Relaxed structures from a DFT study of HfCl4 adsorbed on Si(110), with one H on each top Si atom

They can include metastable forms and reference structures, such as a clean host or a free molecule. Learned potentials proposed many of the starting structures, and made any amorphous part.

A slab (Cl4H24HfSi60), relaxed in r2SCAN+rVV10 with the first 24 atoms held:
89
Lattice="11.531 0 0 0 10.8715 0 0 0 31" pbc="T T F"
H 0 0.874 5
H 3.844 0.874 5
H 7.687 0.874 5
H 1.922 3.203 5
H 5.766 3.203 5
H 9.609 3.203 5
H 0 6.309 5
H 3.844 6.309 5
H 7.687 6.309 5
H 1.922 8.639 5
H 5.766 8.639 5
H 9.609 8.639 5
Si 0 0 6.214
Si 3.844 0 6.214
Si 7.687 0 6.214
Si 1.922 4.077 6.214
Si 5.766 4.077 6.214
Si 9.609 4.077 6.214
Si 0 5.436 6.214
Si 3.844 5.436 6.214
Si 7.687 5.436 6.214
Si 1.922 9.513 6.214
Si 5.766 9.513 6.214
Si 9.609 9.513 6.214
Si 0 1.359 8.13
Si 3.844 1.359 8.128
Si 7.687 1.359 8.129
Si 1.922 2.717 8.129
Si 5.766 2.717 8.128
Si 9.61 2.717 8.129
Si 0 6.796 8.128
Si 3.844 6.795 8.128
Si 7.688 6.795 8.128
Si 1.922 8.154 8.127
Si 5.766 8.155 8.13
Si 9.609 8.154 8.127
Si 3.843 0.003 10.049
Si 7.688 0.003 10.049
Si 1.921 4.075 10.049
Si 5.766 4.076 10.046
Si 9.61 4.074 10.049
Si 0 5.434 10.045
Si 3.843 5.433 10.045
Si 7.688 5.433 10.045
Si 1.921 9.515 10.045
Si 5.766 9.515 10.049
Si 9.61 9.515 10.045
Si 0 0.003 10.053
Si 0 1.353 11.984
Si 3.842 1.363 11.969
Si 7.689 1.363 11.97
Si 1.918 2.722 11.974
Si 5.766 2.719 11.968
Si 9.613 2.722 11.974
Si 0 6.797 11.961
Si 3.844 6.792 11.963
Si 7.687 6.792 11.963
Si 1.924 8.153 11.96
Si 5.766 8.153 11.967
Si 9.607 8.153 11.96
Si 1.925 4.091 13.889
Si 5.765 4.086 13.878
Si 9.606 4.091 13.889
Si 0 5.432 13.874
Si 3.848 5.433 13.88
Si 7.683 5.433 13.88
Si 1.93 9.511 13.874
Si 5.766 9.521 13.877
Si 9.601 9.511 13.874
Si 0 10.844 13.895
Si 3.844 10.863 13.876
Si 7.687 10.863 13.876
H 0 0.843 15.11
H 3.84 0.861 15.093
H 7.691 0.861 15.093
H 1.918 3.203 15.091
H 5.766 3.213 15.092
H 9.613 3.204 15.091
H 0 6.34 15.073
H 3.862 6.32 15.082
H 7.669 6.32 15.082
H 1.96 8.617 15.071
H 5.765 8.65 15.092
H 9.571 8.617 15.071
Cl 0.001 8.746 17.414
Cl 1.91 5.446 17.474
Cl 9.614 5.45 17.473
Hf 11.529 6.555 18.129
Cl 11.528 6.598 20.425

A slab (Cl4H24HfSi60), relaxed in r2SCAN+rVV10 with the first 24 atoms held:
89
Lattice="11.531 0 0 0 10.8715 0 0 0 31" pbc="T T F"
H 0 0.874 5
H 3.844 0.874 5
H 7.687 0.874 5
H 1.922 3.203 5
H 5.766 3.203 5
H 9.609 3.203 5
H 0 6.309 5
H 3.844 6.309 5
H 7.687 6.309 5
H 1.922 8.639 5
H 5.766 8.639 5
H 9.609 8.639 5
Si 0 0 6.214
Si 3.844 0 6.214
Si 7.687 0 6.214
Si 1.922 4.077 6.214
Si 5.766 4.077 6.214
Si 9.609 4.077 6.214
Si 0 5.436 6.214
Si 3.844 5.436 6.214
Si 7.687 5.436 6.214
Si 1.922 9.513 6.214
Si 5.766 9.513 6.214
Si 9.609 9.513 6.214
Si 0 1.36 8.129
Si 3.844 1.36 8.128
Si 7.688 1.36 8.129
Si 1.922 2.718 8.129
Si 5.766 2.718 8.129
Si 9.609 2.718 8.13
Si 0 6.795 8.127
Si 3.844 6.794 8.13
Si 7.688 6.795 8.127
Si 1.922 8.154 8.128
Si 5.766 8.154 8.129
Si 9.609 8.153 8.128
Si -0.001 0.003 10.049
Si 3.844 0.001 10.046
Si 7.689 0.003 10.049
Si 1.921 4.074 10.049
Si 5.767 4.074 10.049
Si 0 5.434 10.044
Si 3.844 5.434 10.049
Si 7.688 5.434 10.045
Si 1.922 9.516 10.045
Si 5.766 9.516 10.046
Si 9.61 9.515 10.045
Si 9.61 4.074 10.054
Si 3.844 1.358 11.968
Si 7.691 1.355 11.975
Si 11.528 1.355 11.975
Si 1.921 2.714 11.97
Si 5.768 2.714 11.97
Si 9.61 2.724 11.984
Si 0.003 6.796 11.96
Si 3.844 6.796 11.967
Si 7.685 6.796 11.96
Si 1.923 8.157 11.962
Si 5.765 8.157 11.964
Si 9.61 8.151 11.962
Si 1.923 4.085 13.877
Si 5.765 4.085 13.876
Si 9.61 4.105 13.895
Si 0.009 5.438 13.874
Si 3.844 5.428 13.877
Si 7.679 5.438 13.874
Si 1.927 9.515 13.879
Si 5.762 9.515 13.88
Si 9.61 9.517 13.875
Si 0.004 10.857 13.89
Si 3.844 10.863 13.878
Si 7.685 10.858 13.889
H 3.844 0.864 15.092
H 7.692 0.874 15.091
H 11.528 0.873 15.091
H 1.919 3.216 15.093
H 5.769 3.216 15.093
H 9.61 3.234 15.11
H 0.04 6.332 15.071
H 3.844 6.299 15.092
H 7.648 6.332 15.07
H 1.942 8.627 15.08
H 5.749 8.63 15.083
H 9.61 8.609 15.073
Cl 9.604 6.201 17.409
Cl 0.011 9.485 17.465
Cl 7.716 9.514 17.481
Hf 9.623 8.391 18.126
Cl 9.634 8.343 20.422

A slab (Cl4H24HfSi60), relaxed in r2SCAN+rVV10 with the first 24 atoms held:
89
Lattice="11.531 0 0 0 10.8715 0 0 0 31" pbc="T T F"
H 0 0.874 5
H 3.844 0.874 5
H 7.687 0.874 5
H 1.922 3.203 5
H 5.766 3.203 5
H 9.609 3.203 5
H 0 6.309 5
H 3.844 6.309 5
H 7.687 6.309 5
H 1.922 8.639 5
H 5.766 8.639 5
H 9.609 8.639 5
Si 0 0 6.214
Si 3.844 0 6.214
Si 7.687 0 6.214
Si 1.922 4.077 6.214
Si 5.766 4.077 6.214
Si 9.609 4.077 6.214
Si 0 5.436 6.214
Si 3.844 5.436 6.214
Si 7.687 5.436 6.214
Si 1.922 9.513 6.214
Si 5.766 9.513 6.214
Si 9.609 9.513 6.214
Si 0 1.359 8.13
Si 3.844 1.359 8.129
Si 7.688 1.359 8.129
Si 1.922 2.717 8.129
Si 5.766 2.717 8.128
Si 9.61 2.717 8.129
Si 0 6.796 8.128
Si 3.844 6.795 8.128
Si 7.688 6.795 8.129
Si 1.922 8.154 8.127
Si 5.766 8.155 8.13
Si 9.609 8.154 8.127
Si 3.843 0.002 10.049
Si 7.688 0.002 10.049
Si 1.921 4.075 10.049
Si 5.766 4.076 10.046
Si 9.611 4.075 10.049
Si 0 5.434 10.045
Si 3.844 5.433 10.045
Si 7.688 5.433 10.045
Si 1.921 9.515 10.045
Si 5.766 9.515 10.049
Si 9.61 9.515 10.045
Si 0 0.003 10.054
Si 0 1.353 11.984
Si 3.842 1.363 11.97
Si 7.689 1.363 11.969
Si 1.919 2.722 11.974
Si 5.766 2.719 11.968
Si 9.613 2.722 11.974
Si 0 6.797 11.962
Si 3.845 6.792 11.963
Si 7.687 6.792 11.963
Si 1.925 8.153 11.96
Si 5.766 8.153 11.967
Si 9.607 8.153 11.96
Si 1.925 4.09 13.889
Si 5.766 4.086 13.879
Si 9.606 4.09 13.889
Si 0 5.43 13.875
Si 3.848 5.433 13.88
Si 7.683 5.433 13.88
Si 1.931 9.511 13.874
Si 5.766 9.521 13.877
Si 9.601 9.511 13.874
Si 0 10.844 13.894
Si 3.844 10.863 13.877
Si 7.687 10.863 13.877
H 0 0.843 15.11
H 3.84 0.861 15.093
H 7.691 0.861 15.093
H 1.919 3.202 15.089
H 5.766 3.213 15.092
H 9.613 3.201 15.089
H 0 6.338 15.074
H 3.862 6.32 15.082
H 7.67 6.32 15.082
H 1.96 8.617 15.072
H 5.766 8.65 15.092
H 9.571 8.617 15.072
Cl -0.001 8.727 17.419
Cl 1.918 5.431 17.468
Cl 9.62 5.426 17.471
Hf 0.002 6.534 18.126
Cl 0.004 6.568 20.423

A slab (Cl4H24HfSi60), relaxed in r2SCAN+rVV10 with the first 24 atoms held:
89
Lattice="11.531 0 0 0 10.8715 0 0 0 31" pbc="T T F"
H 0 0.874 5
H 3.844 0.874 5
H 7.687 0.874 5
H 1.922 3.203 5
H 5.766 3.203 5
H 9.609 3.203 5
H 0 6.309 5
H 3.844 6.309 5
H 7.687 6.309 5
H 1.922 8.639 5
H 5.766 8.639 5
H 9.609 8.639 5
Si 0 0 6.214
Si 3.844 0 6.214
Si 7.687 0 6.214
Si 1.922 4.077 6.214
Si 5.766 4.077 6.214
Si 9.609 4.077 6.214
Si 0 5.436 6.214
Si 3.844 5.436 6.214
Si 7.687 5.436 6.214
Si 1.922 9.513 6.214
Si 5.766 9.513 6.214
Si 9.609 9.513 6.214
Si -0.001 1.359 8.129
Si 3.845 1.359 8.129
Si 7.688 1.359 8.129
Si 1.922 2.717 8.129
Si 5.766 2.718 8.128
Si 9.609 2.718 8.128
Si 0 6.796 8.127
Si 3.844 6.796 8.128
Si 7.688 6.795 8.131
Si 1.922 8.154 8.128
Si 5.766 8.154 8.129
Si 9.609 8.154 8.129
Si 7.688 0.001 10.049
Si 1.922 4.077 10.047
Si 5.765 4.079 10.045
Si 9.61 4.078 10.045
Si 0.001 5.437 10.046
Si 3.844 5.437 10.046
Si 1.922 9.514 10.047
Si 5.768 9.511 10.049
Si 9.607 9.511 10.049
Si -0.001 10.87 10.048
Si 3.845 10.87 10.048
Si 7.688 5.436 10.052
Si 0.001 1.358 11.967
Si 3.843 1.358 11.967
Si 7.688 1.363 11.968
Si 1.922 2.718 11.966
Si 5.763 2.719 11.962
Si 9.612 2.72 11.963
Si 0.001 6.797 11.964
Si 3.843 6.797 11.965
Si 7.688 6.79 11.98
Si 1.922 8.157 11.967
Si 5.767 8.153 11.97
Si 9.608 8.153 11.97
Si 1.922 4.086 13.875
Si 5.752 4.078 13.878
Si 9.623 4.079 13.879
Si 0.005 5.433 13.874
Si 3.84 5.433 13.875
Si 7.687 5.402 13.885
Si 1.922 9.521 13.88
Si 5.767 9.525 13.878
Si 9.608 9.524 13.878
Si 0 10.864 13.88
Si 3.844 10.864 13.88
Si 7.688 10.87 13.879
H 0 0.867 15.093
H 3.844 0.867 15.092
H 7.688 0.873 15.092
H 1.922 3.215 15.09
H 5.729 3.188 15.077
H 9.646 3.191 15.079
H 0.012 6.31 15.083
H 3.836 6.308 15.086
H 7.686 6.277 15.105
H 1.922 8.646 15.092
H 5.771 8.648 15.088
H 9.603 8.648 15.088
Cl 7.672 3.599 17.428
Cl 9.631 6.847 17.528
Cl 5.805 6.901 17.556
Hf 7.707 5.77 18.198
Cl 7.725 5.69 20.495
